Relaxed structures: amorphous Si83Sr17 oxynitride with 67% N

A learned potential made each cell by melting and quenching, and DFT then relaxed it at 0 K.

A cell of the glass, with its volume free (N38O18Si34Sr7), relaxed in r2SCAN+rVV10:
97
Lattice="10.6622 0 0 0 10.6622 0 0 0 10.6622" pbc="T T T"
Si 6.937 6.172 0.037
Si 8.857 8.584 0.184
N 1.574 9.809 0.437
Si 5.917 3.32 0.523
N 8.503 6.844 0.467
Si 2.155 0.833 0.574
N 9.719 3.328 0.671
Si 8.174 3.704 1.101
Sr 6.43 0.21 1.207
N 0.606 1.171 1.225
O 1.538 3.593 1.341
N 5.731 6.5 1.343
N 4.546 3.99 1.359
O 3.47 0.645 1.579
N 7.016 2.567 1.559
Sr 3.246 8.465 1.718
N 9.489 9.272 1.681
Si 0.265 10.196 1.73
Si 0.156 2.735 1.769
Si 2.984 3.801 1.997
Si 9.05 6.331 2.087
O 8.276 4.872 2.339
Si 4.681 5.478 2.266
N 0.02 6.176 2.327
N 2.917 5.481 2.522
Si 6.235 7.298 2.836
N 7.914 7.41 2.982
N 5.32 8.677 3.005
Si 3.777 1.049 3.166
Si 8.62 8.983 3.237
O 5.387 1.055 3.273
N 3.038 2.629 3.291
Si 1.336 5.952 3.268
O 0.72 10.074 3.306
N 7.722 10.37 3.386
N 0.177 2.556 3.52
N 5.448 5.928 3.816
O 3.396 10.293 3.945
O 1.74 7.378 3.978
Si 1.685 3.021 4.248
Si 6.579 0.412 4.291
Si 4.619 9.196 4.414
Sr 7.53 4.22 4.53
N 9.606 8.511 4.587
N 1.263 4.742 4.705
Si 0.086 9.759 4.853
O 6.9 1.846 5.109
Si 10.486 1.829 5.112
N 3.946 7.862 5.311
Si 4.64 6.232 5.353
Si 2.234 7.873 5.442
N 5.662 10.091 5.413
N 9.912 0.379 5.542
N 1.588 2.006 5.614
O 4.298 1.976 5.614
N 9.21 5.747 5.643
O 9.659 3.122 5.786
Si 10.374 4.616 5.933
Si 9.164 7.431 5.876
N 1.411 9.271 5.86
N 3.723 4.83 6.01
Si 5.782 2.055 6.286
Si 2.058 5.101 6.331
Si 2.98 1.544 6.513
O 7.597 7.807 6.458
O 2.002 6.732 6.59
N 5.562 6.133 6.834
Si 5.103 10.215 7.05
N 3.377 10.598 7.078
O 9.978 7.916 7.163
N 6.062 3.411 7.269
N 0.765 4.549 7.292
Si 4.832 4.63 7.418
Si 1.836 9.884 7.417
N 6.008 0.908 7.538
Si 6.455 7.381 7.528
O 3.087 2.43 7.848
Sr 8.82 10.099 7.787
N 5.583 8.841 7.943
N 0.744 0.11 8.397
Si 6.545 2.191 8.585
O 1.983 8.647 8.59
O 8.103 1.997 8.845
N 3.982 4.567 8.901
Sr 10.13 6.36 8.858
Sr 3.708 7.056 8.929
Sr 10.526 2.467 9.007
N 6.482 6.998 9.248
Si 3.762 2.892 9.258
Si 6.092 8.702 9.644
Si 0.831 9.481 9.553
N 5.34 2.337 9.848
N 10.121 8.621 9.767
O 2.66 2.03 10.221
N 7.502 9.405 10.19
O 4.733 8.875 10.498
N 7.081 4.496 10.575

A cell of the glass, with its volume free (N38O20Si35Sr7), relaxed in r2SCAN+rVV10:
100
Lattice="10.8095 0 0 0 10.8095 0 0 0 10.8095" pbc="T T T"
Si 4.707 2.475 0.157
N 8.124 4.569 0.247
N 8.31 0.236 0.303
Si 5.514 8.307 0.264
Sr 2.515 4.764 0.541
Si 7.694 6.208 0.805
N 9.095 7.165 0.88
Si 6.773 0.325 1.017
N 10.805 4.903 1.105
Si 10.663 6.592 1.145
O 0.812 10.621 1.16
N 6.041 9.615 1.427
N 4.634 7.628 1.601
O 3.145 9.613 1.591
O 4.579 2.784 1.737
Sr 9.857 1.006 2.182
N 6.922 6.057 2.335
Si 4.579 9.201 2.334
Si 1.938 10.511 2.258
O 6.981 1.184 2.456
O 4.156 5.239 2.483
O 0.318 7.374 2.545
Si 5.299 6.422 2.589
Sr 8.596 4.178 2.834
N 2.93 0.917 2.955
Si 3.818 2.303 3.063
Sr 8.672 7.793 3.267
O 2.712 3.435 3.475
Si 3.146 4.975 3.798
N 1.539 9.983 3.884
Si 6.606 1.474 4.044
N 4.465 9.692 4.019
O 5.037 2.019 4.147
N 2.151 6.187 4.13
Si 0.609 6.746 4.115
O 5.018 7.04 4.133
N 9.45 10.159 4.22
N 10.114 5.635 4.28
Si 3.052 10.718 4.365
N 7.541 2.703 4.663
O 10.191 2.906 4.708
Si 0.189 9.755 4.9
N 6.788 0.086 5.033
O 4.315 4.725 4.982
N 0.092 8.047 5.297
N 7.095 8.487 5.303
Si 5.694 9.581 5.252
Si 10.4 4.455 5.403
Si 8.208 9.925 5.361
Si 4.795 6.19 5.48
Si 8.85 2.62 5.688
N 3.096 0.686 5.852
O 6.343 5.946 6.002
O 0.997 4.569 6.191
N 0.438 0.001 6.39
Sr 5.804 3.405 6.49
Si 7.26 7.246 6.492
O 8.87 1.283 6.596
N 9.138 4.053 6.597
O 3.895 6.589 6.773
Si 10.07 7.955 6.843
N 4.943 9.633 6.834
N 8.826 6.719 6.92
N 9.034 9.465 6.883
Si 1.742 0.886 6.991
Si 4.077 0.238 7.215
Si 9.794 0.134 7.291
Si 1.806 4.038 7.476
N 3.545 3.918 7.587
N 1.55 2.4 7.786
Si 8.839 5.215 7.832
N 4.96 1.518 8.007
N 6.527 7.699 7.964
Si 3.553 5.569 8.05
N 2.75 0.325 8.306
N 0.129 7.887 8.289
Si 5.651 9.117 8.34
Si 3.196 2.195 8.636
N 7.201 5.007 8.55
N 1.892 5.493 8.587
O 6.752 10.372 8.681
O 9.788 0.409 8.895
Si 6.237 6.397 9.042
Si 6.232 1.083 9.108
N 10.026 5.232 9.123
Si 0.5 6.448 9.076
N 7.582 2.222 9.19
O 4.655 5.955 9.172
N 4.708 8.868 9.701
Sr 8.758 8.869 9.734
Si 7.164 3.798 9.847
Si 8.953 1.414 10.012
Sr 2.157 9.403 10.032
N 3.216 2.586 10.251
O 5.64 3.73 10.392
N 6.657 7.084 10.548
N 5.655 1.08 10.737
N 9.93 2.55 10.731
Si 9.853 4.227 10.68
O 0.899 7.02 10.657

A cell of the glass, with its volume free (N38O18Si34Sr7), relaxed in r2SCAN+rVV10:
97
Lattice="10.8423 0 0 0 10.8423 0 0 0 10.8423" pbc="T T T"
N 1.049 9.989 0
Sr 1.411 3.273 0.12
N 5.095 4.653 0.175
O 5.804 8.149 0.414
Si 8.963 2.114 0.494
Si 4.094 8.347 0.451
Si 10.287 10.444 0.454
N 2.816 1.222 0.614
N 10.505 1.349 0.705
N 7.937 0.718 0.842
Si 9.028 4.986 1.011
N 3.458 6.971 1.036
Si 4.297 1.731 1.06
Si 2.175 10.631 1.112
Sr 0.96 6.754 1.256
Si 4.062 5.432 1.353
O 3.455 9.58 1.413
N 8.621 3.376 1.59
O 2.663 4.636 1.651
N 9.662 9.634 1.907
N 9.322 5.976 2.325
Sr 7.419 7.737 2.346
Si 8.41 10.815 2.294
Si 0.17 1.385 2.427
N 4.509 2.432 2.496
N 1.148 10.756 2.617
O 0.891 2.733 2.776
O 4.861 5.542 2.935
N 7.071 10.178 3.003
N 9.411 1.204 3.144
Si 8.63 2.746 3.206
Si 0.01 9.51 3.277
N 0.912 8.101 3.553
O 7.078 2.054 3.664
Si 5.379 2.283 3.863
Sr 2.595 3.825 3.886
Si 9.027 5.371 3.888
Sr 3.3 9.716 4.142
Si 6.715 0.345 4.237
N 7.328 5.754 4.211
N 9.232 3.766 4.339
Si 5.688 5.224 4.331
N 5.154 0.795 4.674
O 5.259 3.678 4.714
O 9.978 6.301 4.872
Si 0.529 7.129 4.889
N 10.002 9.825 4.856
N 7.358 8.385 5.027
O 1.786 6.008 5.193
Si 7.063 6.852 5.532
O 1.528 10.667 5.496
O 7.68 0.155 5.556
Si 8.435 9.508 5.583
N 5.476 6.2 5.777
Sr 9.868 2.174 6.144
Si 0.286 9.727 6.19
N 0.504 8.022 6.38
Si 2.401 5.933 6.75
O 7.855 6.527 6.921
Si 2.085 0.429 7.024
N 2.159 2.125 6.96
N 3.56 4.707 7.003
Sr 5.625 0.461 7.162
O 7.774 2.269 7.192
Si 4.732 6.075 7.345
N 3.41 7.237 7.271
N 8.813 9.278 7.282
N 3.296 10.155 7.414
Si 3.285 3.123 7.704
O 1.103 5.769 7.727
N 0.528 10.662 7.687
Si 0.444 7.252 7.941
Si 8.415 7.649 7.905
O 4.695 2.354 8.033
Si 3.086 8.671 8.227
O 9.03 4.348 8.314
Si 7.815 3.232 8.451
N 9.77 6.951 8.669
N 5.605 6.429 8.83
N 6.341 3.95 8.906
N 1.418 8.318 8.856
Si 8.257 9.835 8.871
N 7.343 8.387 9.043
O 7.047 0.071 9.156
Si 0.523 9.761 9.193
O 3.262 3.534 9.379
Si 9.354 5.463 9.493
Si 4.94 3.223 9.611
Si 5.78 7.978 9.559
N 4.2 8.718 9.573
N 8.217 2.314 9.846
N 9.691 9.958 9.766
Si 6.318 5.265 9.978
Si 6.993 1.201 10.369
N 5.418 1.814 10.613
N 7.916 5.635 10.556
N 10.373 4.965 10.744

A cell of the glass, with its volume free (N38O18Si34Sr7), relaxed in r2SCAN+rVV10:
97
Lattice="10.7918 0 0 0 10.7918 0 0 0 10.7918" pbc="T T T"
Si 4.296 1.723 0.055
N 8.618 8.869 0.309
N 2.948 2.728 0.408
N 0.762 3.857 0.524
Si 10.453 5.17 0.604
Sr 8.231 2.062 0.744
N 5.239 5.358 0.834
Si 2.339 4.36 0.983
N 8.879 4.572 0.988
O 5.531 1.905 1.126
Sr 4.51 8.087 1.589
Si 9.08 9.056 1.931
Sr 1.486 0.106 2.204
N 10.788 5.691 2.309
N 10.677 8.821 2.293
Si 4.675 5.159 2.487
Si 9.334 4.743 2.617
N 2.816 4.882 2.558
N 8.393 10.596 2.598
Si 5.556 2.105 2.784
N 7.95 8.093 2.943
N 5.642 9.664 2.969
O 9.863 3.319 3.236
N 7.274 2.163 3.289
N 5.435 3.797 3.257
Si 1.426 5.764 3.271
N 4.9 6.49 3.438
N 4.311 1.247 3.476
O 3.161 9.478 3.525
Si 7.185 9.545 3.487
O 1.271 1.929 3.646
N 8.038 5.193 3.682
N 1.554 7.359 3.942
Si 10.787 8.239 3.858
Si 4.535 10.452 3.944
Si 8.263 0.855 3.985
Si 7.038 3.78 4.006
Si 8.094 6.897 4.167
Si 10.746 2.505 4.317
Sr 3.199 3.109 4.638
O 1.135 4.824 4.586
Si 2.698 8.34 4.69
O 0.137 9.655 4.735
N 9.654 7.282 4.835
N 9.592 1.368 4.901
Si 5.204 6.692 5.048
N 7.418 10.506 4.994
N 6.843 7.257 5.322
O 7.223 3.412 5.577
N 3.986 7.722 5.666
N 4.781 10.305 5.701
N 0.227 3.041 6.017
O 5.165 5.337 6.046
N 2.294 9.451 5.993
Si 0.754 4.645 6.16
Si 0.666 9.685 6.285
Si 6.336 10.6 6.339
Si 10.022 1.717 6.53
Si 9.921 7.193 6.569
Si 3.837 9.189 6.593
O 2.169 5.054 6.904
O 10.554 5.68 6.858
Si 7.153 2.729 7.044
N 3.912 3.02 6.981
Si 7.19 7.646 6.953
N 0.215 0.387 7.194
N 6.105 1.346 7.156
N 0.132 8.392 7.176
O 8.683 2.132 7.414
N 6.681 9.276 7.468
Si 5.572 5.273 7.635
N 8.628 7.264 7.618
Si 4.485 1.746 7.843
Si 3.049 4.073 7.892
O 6.701 4.068 7.938
N 6.043 6.878 8.051
N 3.054 0.737 8.188
N 4.054 8.991 8.337
Si 1.297 0.584 8.567
Sr 9.271 9.64 8.635
N 4.245 5.054 8.722
Si 5.648 8.455 8.674
O 1.851 3.526 8.835
Sr 1.409 6.904 8.822
O 1.671 9.819 9.291
Si 3.282 10.224 9.251
O 4.953 2.06 9.411
N 0.565 1.379 9.844
O 7.38 0.293 10.137
Si 1.42 2.742 10.221
O 10.399 6.219 10.193
Sr 7.907 6.396 10.205
N 5.97 8.599 10.31
Si 4.161 5.394 10.378
O 3.793 0.062 10.724
Si 7.199 9.636 10.723
N 2.605 5.75 10.768

A cell of the glass, with its volume free (N38O20Si35Sr7), relaxed in r2SCAN+rVV10:
100
Lattice="11.0634 0 0 0 11.0634 0 0 0 11.0634" pbc="T T T"
N 4.967 7.038 0.009
N 0.628 3.977 0.438
Si 10.157 3.135 0.548
O 4.961 4.361 0.693
Si 2.15 3.265 0.816
N 0.775 8.565 0.926
Si 0.199 10.147 0.874
N 8.972 4.251 0.956
Sr 3.298 8.609 1.126
Si 5.293 5.92 1.173
Si 8.217 9.344 1.308
N 9.522 10.401 1.265
O 2.748 1.8 1.427
O 6.941 10.338 1.621
O 10.382 2.086 1.782
N 6.886 5.846 1.764
Sr 10.634 6.189 1.92
Si 7.881 4.487 2.165
Si 9.991 0.605 2.328
N 2.348 3.973 2.398
O 8.283 8.12 2.445
N 0.511 10.983 2.497
N 4.27 6.249 2.614
O 6.996 3.195 2.654
O 5.413 0.913 2.835
N 4.948 9.089 2.843
Si 3.014 2.425 2.944
Si 5.939 10.393 2.931
Si 7.53 6.754 3.061
Si 3.478 4.867 3.288
Si 5.879 2.385 3.518
N 8.641 5.489 3.522
N 4.395 3.271 3.625
Si 4.891 7.611 3.596
N 9.031 1.024 3.673
Si 1.264 0.093 4.033
O 2.411 1.37 4.015
N 6.339 6.962 4.263
O 6.876 10.325 4.292
O 2.52 5.537 4.482
Si 10.003 2.015 4.738
Si 7.823 0.51 4.773
N 1.909 9.851 4.765
O 3.962 7.785 4.925
N 6.699 1.836 4.969
N 9.658 3.489 5.236
Si 8.748 4.906 5.186
N 0.163 0.929 5.266
Si 3.119 6.574 5.598
N 7.076 4.561 5.697
Si 6.049 6.022 5.749
N 8.705 0.041 6.144
N 4.399 5.604 6.243
Si 6.766 2.955 6.272
N 9.203 6.123 6.337
O 1.893 7.423 6.298
Si 1.87 9.22 6.285
Si 10.46 0.018 6.561
Sr 2.878 1.156 6.733
Sr 5.564 9.486 6.792
N 6.479 7.152 6.916
N 5.287 3.136 7.114
N 0.37 9.77 7.124
Si 8.04 6.91 7.195
N 3.111 9.729 7.312
O 2.844 3.675 7.528
Si 4.297 4.453 7.5
N 7.429 1.996 7.674
Si 8.306 0.471 7.816
Sr 0.044 6.752 7.808
O 5.047 0.577 8.044
N 10.003 0.595 8.128
Si 5.769 1.983 8.305
N 1.235 1.838 8.577
O 3.83 7.554 8.63
O 8.407 7.444 8.658
N 7.542 10.242 8.657
Si 3.066 9.013 8.835
Si 1.929 3.28 8.854
O 0.945 4.621 8.863
Si 0.269 9.85 8.953
N 4.586 5.022 9.105
N 1.421 8.589 9.225
O 9.984 9.054 9.343
Si 10.916 1.341 9.427
Si 8.387 8.962 9.372
Sr 7.967 3.936 9.687
N 5.71 2.519 9.903
Si 3.964 6.487 9.862
O 3.756 9.747 10.096
N 9.822 2.389 10.16
N 2.901 3.376 10.34
Si 4.595 3.721 10.287
N 0.393 10.955 10.344
Si 0.934 5.266 10.382
N 10.812 6.461 10.437
Sr 5.697 10.972 10.453
N 2.3 6.364 10.586
Si 0.984 7.633 10.591
O 7.896 8.706 10.912

A cell of the glass, with its volume free (N38O18Si34Sr7), relaxed in r2SCAN+rVV10:
97
Lattice="10.8216 0 0 0 10.8216 0 0 0 10.8216" pbc="T T T"
N 1.575 3.607 0.092
O 7.391 9.377 0.061
N 0.703 7.594 0.201
N 10.337 1.441 0.336
N 7.823 2.961 0.266
Si 10.809 3.131 0.253
N 5.335 7.612 0.649
Si 2.906 4.448 0.818
N 5.85 4.876 0.821
N 2.975 6.095 1.146
Si 6.44 8.829 1.22
Si 8.939 2.021 1.284
Si 6.679 3.551 1.427
Si 4.127 2.025 1.493
Si 4.92 6.089 1.495
Si 3.968 10.043 1.666
N 10.063 3.385 1.804
N 5.793 2.058 1.911
Sr 10.465 10.157 1.867
O 8.906 6.069 2.004
O 3.426 0.693 2.145
N 8.303 0.752 2.127
N 5.675 10.069 2.113
N 3.471 3.511 2.172
O 7.273 8.049 2.325
O 3.152 8.887 2.428
Si 6.673 0.658 2.576
Si 9.318 4.632 2.739
N 7.674 3.957 2.877
Si 8.518 7.302 2.991
N 4.722 5.915 3.174
Sr 1.208 7.233 3.197
O 9.741 8.286 3.254
Si 4.182 4.381 3.661
O 0.639 0.45 3.784
Sr 0.98 2.865 3.977
N 10.402 5.136 3.954
Sr 5.041 8.134 4.038
N 6.839 0.417 4.307
O 5.44 3.498 4.411
Si 7.091 3.752 4.449
O 7.672 7.074 4.434
N 2.906 4.383 4.799
N 8.214 2.711 5.248
Si 0.461 10.714 5.274
Si 8.096 1.084 5.365
N 0.486 9.051 5.519
O 9.617 0.405 5.601
Si 10.551 5.425 5.645
Si 5.955 10.697 5.712
O 4.324 0.143 5.799
N 7.336 4.805 5.795
Sr 8.884 8.964 5.754
Si 7.851 6.34 5.893
N 1.254 6.381 5.945
Si 2.741 5.523 5.974
N 6.129 9.07 6.004
O 9.456 6.611 6.128
N 1.694 0.546 6.338
Si 8.595 3.757 6.649
N 10.238 4.082 6.569
Si 1.204 8.049 6.643
N 7.024 0.803 6.706
N 2.892 8.602 6.816
Si 3.116 10.34 6.763
N 3.897 5.99 7.044
O 7.22 7.078 7.197
Sr 5.389 3.064 7.274
Si 6.492 8.536 7.525
Si 1.833 1.189 7.917
Si 3.754 7.452 7.869
O 2.423 2.727 8.241
N 7.737 3.663 8.161
O 0.555 7.975 8.165
N 3.164 0.2 8.34
N 7.651 9.548 8.289
Si 7.211 0.435 8.384
N 5.206 8.174 8.552
O 0.504 1.053 8.766
N 5.761 0.886 9.032
N 8.623 1.195 9.046
Si 8.466 2.879 9.463
N 3.16 7.415 9.519
N 9.036 7.41 9.632
Si 10.61 8.051 9.646
Si 4.292 0.461 9.655
Si 10.079 0.577 9.676
Sr 7.287 5.757 9.704
Si 8.442 8.967 9.695
Si 2.784 3.011 9.806
O 9.951 3.617 9.76
N 10.002 9.731 9.932
O 3.684 4.337 10.097
Si 4.502 8.337 10.121
N 3.643 1.778 10.609
N 4.114 9.894 10.724
Si 2.179 6.996 10.772
